Relaxed structures: C2/m CoGe(110) on P63/mmc Ru(0001)

2 cells of CoGe(110) on 9 of Ru(0001), with [1-12] along [5-4-10]; the film is strained by +1.0% and −3.5% in the plane and +1.2% along its normal. The learned potential PET-MAD placed the film on the substrate, for up to three pairs of terminations. DFT then relaxed up to 6 Å on each side of the interface, with the rest of the substrate held and the rest of the film rigid, and the same atoms of each slab alone.

The interface (32 Co, 32 Ge and 54 Ru atoms), relaxed in r2SCAN+rVV10:
118
Lattice="-1.3496 7.0126 0 -8.0975 0 0 0 0 40.32" pbc="T T F"
Ru -8.097 1.557 7.363
Ru -5.398 1.557 7.363
Ru -2.698 1.557 7.363
Ru -6.747 3.895 7.363
Ru -4.048 3.895 7.363
Ru -1.349 3.895 7.363
Ru -8.097 6.232 7.363
Ru -5.398 6.232 7.363
Ru -2.698 6.232 7.363
Ru -6.748 0.779 9.415
Ru -4.049 0.779 9.415
Ru -1.349 0.779 9.415
Ru -8.097 3.117 9.415
Ru -5.398 3.117 9.415
Ru -2.699 3.117 9.415
Ru -6.748 5.455 9.415
Ru -4.049 5.455 9.415
Ru -1.349 5.455 9.415
Ru -8.098 1.557 11.567
Ru -5.399 1.557 11.567
Ru -2.7 1.557 11.567
Ru -6.749 3.895 11.567
Ru -4.049 3.895 11.567
Ru -1.35 3.895 11.567
Ru -8.098 6.232 11.567
Ru -5.399 6.232 11.567
Ru -2.7 6.232 11.567
Ru -6.731 0.771 13.708
Ru -4.058 0.771 13.712
Ru -1.334 0.762 13.698
Ru -8.088 3.096 13.699
Ru -5.39 3.096 13.717
Ru -2.699 3.121 13.701
Ru -6.751 5.436 13.712
Ru -4.043 5.436 13.705
Ru -1.336 5.454 13.697
Ru -8.089 1.527 15.847
Ru -2.665 1.557 15.775
Ru -6.744 3.863 15.841
Ru -4.087 3.901 15.831
Ru -1.327 3.916 15.794
Ru -5.386 6.195 15.813
Ru -2.721 6.227 15.801
Ru -8.096 6.257 15.836
Ru -5.438 1.576 15.887
Ru -3.993 0.787 17.805
Ru -2.716 3.137 17.781
Ru -1.378 5.473 17.847
Ru -1.43 0.739 17.918
Ru -8.13 3.068 17.894
Ru -6.712 5.387 17.869
Ru -4.081 5.454 18.01
Ru -6.787 0.776 18.056
Ru -5.395 3.152 18.145
Co -8.021 5.819 19.842
Co -3.373 2.267 19.85
Ge -1.49 3.936 19.89
Ge -4.952 0.402 19.962
Co -0.894 1.673 20.072
Co -5.62 5.116 20.082
Co -3.994 6.923 20.121
Co -7.31 3.406 20.213
Co -3.403 4.617 20.891
Ge -1.851 6.476 20.934
Co -6.826 1.067 20.985
Ge -5.203 2.954 21.02
Ge -2.555 1.554 21.849
Ge -7.306 5.077 21.861
Ge -4.73 5.914 22.241
Ge -8.116 2.435 22.26
Co -4.023 3.016 23.075
Ge -2.274 4.675 23.108
Co -8.766 6.521 23.088
Ge -5.648 1.169 23.161
Co -3.407 0.664 23.835
Co -1.722 2.428 23.823
Co -8.139 4.178 23.845
Co -6.444 5.938 23.817
Ge -1.19 0.157 24.49
Co -7.519 1.797 24.514
Ge -5.912 3.666 24.489
Co -4.143 5.299 24.506
Ge -3.468 2.49 25.354
Ge -8.191 5.997 25.354
Ge -0.787 3.173 25.84
Ge -5.511 6.679 25.84
Co -0.099 0.34 26.677
Ge -6.419 1.98 26.704
Co -4.823 3.847 26.677
Ge -3.045 5.487 26.704
Co -4.205 1.48 27.378
Co -2.516 3.232 27.378
Co -8.928 4.986 27.378
Co -7.239 6.738 27.378
Ge -1.986 0.974 28.014
Ge -6.71 4.48 28.014
Co -8.313 2.631 28.084
Co -4.939 6.137 28.084
Ge -4.226 3.232 28.92
Ge -8.949 6.739 28.92
Ge -4.951 0.521 29.409
Ge -1.577 4.027 29.409
Co -0.863 1.108 30.137
Co -5.587 4.614 30.137
Ge -7.176 2.747 30.242
Ge -3.802 6.253 30.242
Co -6.67 0.477 30.96
Co -4.987 2.306 31.014
Co -3.296 3.983 30.96
Co -1.613 5.812 31.014
Ge -2.771 1.694 31.474
Ge -7.494 5.2 31.474
Co -0.995 3.336 31.602
Co -5.718 6.843 31.602
Ge -0.297 1.005 32.468
Ge -5.021 4.511 32.468
Ge -5.704 1.275 32.986
Ge -2.329 4.781 32.986

The strained slab of C2/m CoGe(110) alone (32 Co and 32 Ge atoms), relaxed in r2SCAN+rVV10:
64
Lattice="-1.3496 7.0126 0 -8.0975 0 0 0 0 26.88" pbc="T T F"
Ge -4.753 0.314 6.73
Ge -1.378 3.82 6.728
Co -3.16 2.198 6.847
Co -7.882 5.704 6.847
Co -0.854 1.595 7.416
Co -5.577 5.101 7.416
Co -7.32 3.358 7.46
Co -3.947 6.864 7.461
Ge -5.118 2.849 7.947
Ge -1.745 6.356 7.946
Co -6.651 0.946 8.073
Co -3.275 4.453 8.07
Ge -2.591 1.607 8.953
Ge -7.314 5.113 8.953
Ge -8.034 2.343 9.405
Ge -4.659 5.847 9.405
Ge -5.583 1.173 10.247
Co -4.003 3.031 10.232
Ge -2.208 4.68 10.247
Co -8.728 6.534 10.232
Co -1.689 2.431 10.939
Co -6.412 5.938 10.939
Co -3.367 0.664 10.963
Co -8.089 4.17 10.964
Ge -1.158 0.162 11.635
Co -7.477 1.788 11.642
Ge -5.882 3.668 11.636
Co -4.104 5.296 11.643
Ge -3.426 2.486 12.486
Ge -8.149 5.992 12.486
Ge -0.746 3.169 12.971
Ge -5.469 6.675 12.971
Co -8.155 0.336 13.808
Ge -6.377 1.976 13.835
Co -4.781 3.842 13.808
Ge -3.003 5.483 13.835
Co -4.163 1.476 14.509
Co -2.474 3.228 14.51
Co -8.886 4.982 14.509
Co -7.197 6.734 14.51
Ge -1.944 0.97 15.146
Ge -6.668 4.476 15.146
Co -8.271 2.627 15.216
Co -4.897 6.133 15.216
Ge -4.184 3.228 16.052
Ge -8.907 6.735 16.052
Ge -4.909 0.517 16.54
Ge -1.535 4.023 16.54
Co -0.821 1.104 17.269
Co -5.545 4.61 17.269
Ge -7.134 2.743 17.373
Ge -3.76 6.249 17.373
Co -6.628 0.473 18.092
Co -4.945 2.301 18.146
Co -3.255 3.979 18.092
Co -1.571 5.808 18.146
Ge -2.729 1.69 18.606
Ge -7.452 5.196 18.606
Co -0.953 3.332 18.734
Co -5.676 6.839 18.734
Ge -0.255 1.001 19.599
Ge -4.979 4.507 19.599
Ge -5.662 1.271 20.117
Ge -2.288 4.777 20.117

The interface (32 Co, 32 Ge and 54 Ru atoms), relaxed in r2SCAN+rVV10:
118
Lattice="-1.3496 7.0126 0 -8.0975 0 0 0 0 40.32" pbc="T T F"
Ru -8.097 1.557 7.322
Ru -5.398 1.557 7.322
Ru -2.698 1.557 7.322
Ru -6.747 3.895 7.322
Ru -4.048 3.895 7.322
Ru -1.349 3.895 7.322
Ru -8.097 6.232 7.322
Ru -5.398 6.232 7.322
Ru -2.698 6.232 7.322
Ru -6.748 0.779 9.374
Ru -4.049 0.779 9.374
Ru -1.349 0.779 9.374
Ru -8.097 3.117 9.374
Ru -5.398 3.117 9.374
Ru -2.699 3.117 9.374
Ru -6.748 5.455 9.374
Ru -4.049 5.455 9.374
Ru -1.349 5.455 9.374
Ru -8.098 1.557 11.525
Ru -5.399 1.557 11.525
Ru -2.7 1.557 11.525
Ru -6.749 3.895 11.525
Ru -4.049 3.895 11.525
Ru -1.35 3.895 11.525
Ru -8.098 6.232 11.525
Ru -5.399 6.232 11.525
Ru -2.7 6.232 11.525
Ru -6.755 0.761 13.665
Ru -4.034 0.764 13.667
Ru -1.341 0.774 13.658
Ru -8.09 3.102 13.664
Ru -5.406 3.104 13.667
Ru -2.696 3.099 13.66
Ru -6.74 5.44 13.665
Ru -4.046 5.446 13.678
Ru -1.345 5.436 13.66
Ru -5.391 1.53 15.74
Ru -8.105 1.57 15.805
Ru -2.685 1.556 15.812
Ru -6.763 3.913 15.803
Ru -4.045 3.884 15.775
Ru -1.359 3.878 15.772
Ru -8.097 6.198 15.771
Ru -5.425 6.235 15.799
Ru -2.665 6.253 15.765
Ru -6.675 0.696 17.824
Ru -5.402 3.037 17.786
Ru -4.01 5.555 17.77
Ru -4.016 0.855 17.906
Ru -2.756 3.127 17.887
Ru -8.097 3.214 17.872
Ru -1.381 5.422 17.857
Ru -1.446 0.735 17.961
Ru -6.776 5.427 17.999
Ge -7.904 1.597 19.641
Ge -4.975 4.478 19.65
Ge -5.419 0.624 20.108
Ge -2.108 4.224 20.114
Co -8.618 6.099 20.08
Co -4.448 6.906 20.061
Co -3.998 2.422 20.151
Co -1.746 1.88 20.748
Co -8.022 3.681 20.832
Co -6.418 5.54 20.943
Ge -2.509 6.669 21.512
Ge -5.873 3.111 21.717
Co -4.004 4.808 21.68
Co -7.467 1.251 21.805
Ge -3.385 1.919 22.381
Ge -8.153 5.456 22.403
Ge -0.789 2.726 22.806
Ge -5.387 6.25 22.849
Co -4.718 3.33 23.755
Ge -2.959 4.965 23.818
Co -1.386 6.792 23.761
Ge -6.338 1.445 23.894
Co -4.108 0.95 24.411
Co -2.431 2.71 24.426
Co -8.84 4.449 24.444
Co -7.148 6.188 24.42
Ge -1.914 0.442 25.103
Co -8.233 2.084 25.135
Ge -6.638 3.948 25.103
Co -4.859 5.59 25.135
Ge -4.169 2.758 25.972
Ge -8.893 6.265 25.972
Ge -1.489 3.441 26.458
Ge -6.212 6.948 26.458
Co -0.8 0.608 27.295
Ge -7.12 2.249 27.322
Co -5.524 4.115 27.295
Ge -3.746 5.755 27.322
Co -4.902 1.746 27.963
Co -3.222 3.505 27.992
Co -1.528 5.253 27.963
Co -7.945 7.011 27.992
Ge -2.689 1.246 28.627
Ge -7.412 4.752 28.627
Co -0.912 2.892 28.695
Co -5.636 6.398 28.695
Ge -0.197 0.009 29.559
Ge -4.921 3.515 29.559
Ge -5.659 0.787 29.986
Ge -2.285 4.293 29.986
Co -1.58 1.403 30.772
Ge -7.838 3.026 30.829
Co -6.304 4.909 30.772
Ge -4.465 6.532 30.829
Co -5.669 2.522 31.515
Co -2.295 6.028 31.515
Co -7.347 0.723 31.612
Co -3.973 4.229 31.612
Co -5.049 0.157 32.133
Ge -3.489 1.985 32.126
Co -1.675 3.663 32.133
Ge -8.213 5.492 32.126
Ge -0.73 1.714 33.027
Ge -5.453 5.22 33.027

The strained slab of C2/m CoGe(110) alone (32 Co and 32 Ge atoms), relaxed in r2SCAN+rVV10:
64
Lattice="-1.3496 7.0126 0 -8.0975 0 0 0 0 26.88" pbc="T T F"
Ge -0.211 0.958 6.609
Ge -4.944 4.456 6.607
Ge -5.504 0.754 7.479
Co -3.935 2.569 7.523
Ge -2.13 4.259 7.479
Co -8.658 6.076 7.523
Co -1.617 2.026 8.03
Co -6.34 5.532 8.029
Co -3.298 0.211 8.103
Co -8.021 3.716 8.101
Ge -5.863 3.224 8.825
Ge -2.489 6.731 8.822
Co -7.404 1.344 8.862
Co -4.03 4.851 8.858
Ge -3.318 1.928 9.654
Ge -8.041 5.434 9.653
Ge -0.682 2.731 10.081
Ge -5.406 6.236 10.081
Ge -6.302 1.469 11.016
Co -4.702 3.325 10.956
Ge -2.928 4.975 11.014
Co -1.328 6.831 10.955
Co -4.086 0.971 11.677
Co -2.396 2.721 11.657
Co -8.809 4.478 11.677
Co -7.119 6.227 11.656
Ge -1.875 0.463 12.329
Ge -6.598 3.969 12.329
Co -8.194 2.105 12.361
Co -4.821 5.611 12.361
Ge -4.13 2.779 13.198
Ge -8.854 6.286 13.198
Ge -1.45 3.462 13.684
Ge -6.173 6.969 13.684
Co -0.761 0.629 14.521
Ge -7.081 2.27 14.548
Co -5.485 4.136 14.521
Ge -3.707 5.776 14.548
Co -6.557 0.02 15.218
Co -4.863 1.767 15.189
Co -3.183 3.526 15.218
Co -1.489 5.274 15.189
Ge -2.65 1.267 15.853
Co -0.873 2.912 15.921
Ge -7.373 4.773 15.853
Co -5.597 6.419 15.921
Ge -0.158 0.03 16.785
Ge -4.882 3.536 16.785
Ge -5.62 0.808 17.212
Ge -2.246 4.314 17.212
Co -1.541 1.424 17.998
Co -6.265 4.93 17.998
Ge -7.8 3.047 18.055
Ge -4.426 6.553 18.055
Co -5.63 2.543 18.741
Co -2.256 6.049 18.741
Co -7.308 0.744 18.838
Co -3.934 4.25 18.838
Co -5.01 0.178 19.359
Ge -3.45 2.006 19.352
Co -1.636 3.684 19.359
Ge -8.174 5.513 19.352
Ge -0.691 1.735 20.253
Ge -5.414 5.241 20.253

The interface (32 Co, 32 Ge and 54 Ru atoms), relaxed in r2SCAN+rVV10:
118
Lattice="-1.3496 7.0126 0 -8.0975 0 0 0 0 40.32" pbc="T T F"
Ru -8.097 1.557 7.453
Ru -5.398 1.557 7.453
Ru -2.698 1.557 7.453
Ru -6.747 3.895 7.453
Ru -4.048 3.895 7.453
Ru -1.349 3.895 7.453
Ru -8.097 6.232 7.453
Ru -5.398 6.232 7.453
Ru -2.698 6.232 7.453
Ru -6.748 0.779 9.505
Ru -4.049 0.779 9.505
Ru -1.349 0.779 9.505
Ru -8.097 3.117 9.505
Ru -5.398 3.117 9.505
Ru -2.699 3.117 9.505
Ru -6.748 5.455 9.505
Ru -4.049 5.455 9.505
Ru -1.349 5.455 9.505
Ru -8.098 1.557 11.656
Ru -5.399 1.557 11.656
Ru -2.7 1.557 11.656
Ru -6.749 3.895 11.656
Ru -4.049 3.895 11.656
Ru -1.35 3.895 11.656
Ru -8.098 6.232 11.656
Ru -5.399 6.232 11.656
Ru -2.7 6.232 11.656
Ru -6.752 0.764 13.802
Ru -4.042 0.755 13.795
Ru -1.339 0.768 13.788
Ru -8.087 3.106 13.803
Ru -5.402 3.101 13.807
Ru -2.705 3.096 13.796
Ru -6.74 5.428 13.784
Ru -4.045 5.434 13.798
Ru -1.354 5.434 13.811
Ru -5.38 1.544 15.897
Ru -2.691 1.532 15.894
Ru -8.127 1.563 15.922
Ru -6.768 3.893 15.944
Ru -4.056 3.895 15.928
Ru -1.351 3.858 15.927
Ru -8.059 6.209 15.898
Ru -5.411 6.196 15.912
Ru -2.725 6.251 15.905
Ru -6.795 0.755 17.918
Ru -1.355 5.512 17.897
Ru -3.985 0.693 17.973
Ru -2.772 3.045 17.967
Ru -5.427 3.083 18.003
Ru -4.073 5.466 18.009
Ru -1.361 0.784 18.079
Ru -8.085 3.105 18.058
Ru -6.729 5.417 18.079
Ge -5.417 1.285 19.824
Ge -1.564 4.091 19.77
Ge -4.384 4.011 20.031
Ge -9.292 6.971 20.003
Co -5.236 6.348 20.44
Ge -2.285 1.118 20.599
Ge -6.986 4.614 20.698
Co -8.421 2.671 21.046
Co -2.738 3.293 21.547
Co -7.471 6.866 21.538
Co -1.04 5.132 21.697
Co -4.396 1.597 21.79
Co -0.354 0.475 22.248
Co -5.05 4.153 22.257
Ge -3.246 5.663 22.276
Ge -6.573 2.128 22.399
Ge -5.713 6.685 23.052
Ge -1.019 3.324 23.156
Ge -3.671 2.721 23.645
Ge -8.378 6.182 23.631
Ge -1.41 0.32 24.505
Co -7.73 1.946 24.465
Ge -6.136 3.827 24.524
Co -4.348 5.438 24.466
Co -3.616 0.821 25.162
Co -1.931 2.576 25.163
Co -8.339 4.327 25.162
Co -6.655 6.082 25.163
Ge -5.832 1.324 25.832
Ge -2.458 4.831 25.832
Co -4.237 3.189 25.864
Co -8.96 6.695 25.864
Ge -8.301 2.514 26.702
Ge -4.927 6.021 26.702
Ge -2.884 1.831 27.188
Ge -7.607 5.338 27.188
Co -6.946 1.158 28.024
Ge -5.346 3.023 28.045
Co -3.572 4.664 28.024
Ge -1.972 6.53 28.045
Co -2.845 0.019 28.69
Co -1.155 1.782 28.716
Co -7.568 3.525 28.69
Co -5.879 5.288 28.716
Ge -5.057 0.527 29.41
Co -3.465 2.383 29.435
Ge -1.683 4.034 29.41
Co -8.189 5.889 29.435
Ge -7.513 1.696 30.256
Ge -4.139 5.202 30.256
Ge -2.055 0.946 30.696
Ge -6.778 4.452 30.696
Co -6.117 0.31 31.606
Co -2.743 3.816 31.606
Ge -4.579 2.198 31.691
Ge -1.205 5.705 31.691
Co -0.329 0.93 32.232
Co -6.785 2.69 32.193
Co -5.052 4.437 32.232
Co -3.411 6.196 32.193
Co -2.638 1.54 32.798
Co -7.362 5.046 32.798
Ge -0.847 3.16 32.913
Ge -5.571 6.667 32.913

The strained slab of C2/m CoGe(110) alone (32 Co and 32 Ge atoms), relaxed in r2SCAN+rVV10:
64
Lattice="-1.3496 7.0126 0 -8.0975 0 0 0 0 26.88" pbc="T T F"
Ge -5.124 0.57 6.748
Ge -1.688 4.069 6.727
Ge -7.814 0.215 7.258
Ge -4.365 3.917 7.275
Co -8.497 2.61 8.132
Co -5.136 6.126 8.123
Ge -2.18 0.959 8.241
Ge -6.909 4.472 8.274
Co -4.401 1.584 8.706
Co -1.033 5.084 8.723
Co -2.696 3.248 8.76
Co -7.428 6.767 8.773
Ge -6.58 2.02 9.503
Ge -3.211 5.526 9.509
Co -0.269 0.391 9.596
Co -4.989 3.885 9.594
Ge -0.971 3.298 10.33
Ge -5.693 6.822 10.329
Ge -3.621 2.519 10.822
Ge -8.348 6.03 10.825
Ge -1.374 0.268 11.74
Co -7.702 1.924 11.671
Ge -6.098 3.773 11.736
Co -4.331 5.432 11.666
Co -3.59 0.771 12.372
Co -1.905 2.526 12.373
Co -8.314 4.278 12.372
Co -6.629 6.032 12.373
Ge -5.807 1.275 13.042
Ge -2.433 4.781 13.042
Co -4.211 3.139 13.074
Co -8.934 6.646 13.074
Ge -8.275 2.465 13.911
Ge -4.901 5.971 13.911
Ge -2.858 1.782 14.397
Ge -7.581 5.288 14.397
Co -6.92 1.108 15.234
Co -3.546 4.614 15.234
Ge -5.321 2.974 15.254
Ge -1.947 6.48 15.254
Co -1.129 1.732 15.926
Co -7.542 3.476 15.9
Co -5.853 5.238 15.926
Co -4.168 6.982 15.9
Ge -5.031 0.478 16.62
Co -3.44 2.333 16.645
Ge -1.657 3.984 16.62
Co -8.163 5.839 16.645
Ge -7.487 1.646 17.466
Ge -4.113 5.152 17.466
Ge -2.029 0.896 17.905
Ge -6.753 4.403 17.905
Co -6.091 0.26 18.815
Co -2.717 3.766 18.815
Ge -4.553 2.149 18.9
Ge -1.179 5.655 18.9
Co -0.303 0.881 19.442
Co -6.759 2.64 19.403
Co -5.026 4.387 19.442
Co -3.385 6.146 19.403
Co -2.612 1.49 20.008
Co -7.336 4.997 20.008
Ge -0.821 3.111 20.122
Ge -5.545 6.617 20.122
